Relaxed point defects in In3GaAs4 (P-43m)

Each is one defect in a periodic cell, named by the atoms that it adds and removes. Nearby atoms may have rearranged, and its site needn't be the most stable one. Unless it was free, the lattice is the bulk crystal's, which may come from another functional.

One interstitial Cu atom (As32CuGa8In24), relaxed in r2SCAN+rVV10 with the lattice free:
65
Lattice="11.9862 0 0 0 11.9862 0 0 0 11.9688" pbc="T T T"
As 1.434 1.431 1.425
As 7.426 1.447 1.418
As 4.565 4.563 1.438
As 10.542 4.563 1.418
As 1.449 7.423 1.418
As 7.426 7.423 1.438
As 4.565 10.54 1.418
As 10.557 10.555 1.425
Cu 0.002 0 2.987
In 3.049 0 2.987
In 8.942 0 2.987
In 0.002 3.046 2.987
In 5.996 2.996 2.987
In 2.999 5.993 2.987
In 8.992 5.993 2.987
In 0.002 8.94 2.987
In 5.996 8.99 2.987
As 10.557 1.431 4.549
As 7.426 4.563 4.537
As 4.565 7.423 4.537
As 1.434 10.555 4.549
As 4.565 1.447 4.556
As 1.449 4.563 4.556
As 10.542 7.423 4.556
As 7.426 10.54 4.556
Ga 0.002 0 6.026
Ga 5.996 0 5.98
In 3.006 3.003 5.99
In 8.965 3.024 5.997
Ga 0.002 5.993 5.98
Ga 5.996 5.993 5.981
In 3.026 8.962 5.997
In 8.985 8.983 5.99
As 1.448 1.446 7.421
As 7.43 1.431 7.413
As 4.563 4.561 7.418
As 10.558 4.559 7.413
As 1.433 7.428 7.413
As 7.428 7.425 7.418
As 10.543 10.541 7.421
As 4.561 10.556 7.413
In 3.001 0 8.972
In 8.99 0 8.972
In 0.002 2.999 8.972
In 5.996 2.996 8.972
In 2.998 5.993 8.972
In 8.993 5.993 8.972
In 0.002 8.987 8.972
In 5.996 8.991 8.972
As 4.561 1.431 10.53
As 10.543 1.446 10.522
As 1.433 4.559 10.53
As 7.428 4.561 10.525
As 4.563 7.425 10.525
As 10.558 7.428 10.53
As 1.448 10.541 10.522
As 7.43 10.556 10.53
Ga 0.002 0 11.917
In 3.026 3.024 11.946
In 8.965 8.962 11.946
Ga 5.996 0 11.963
In 8.985 3.003 11.953
Ga 0.002 5.993 11.963
Ga 5.996 5.993 11.962
In 3.006 8.983 11.953
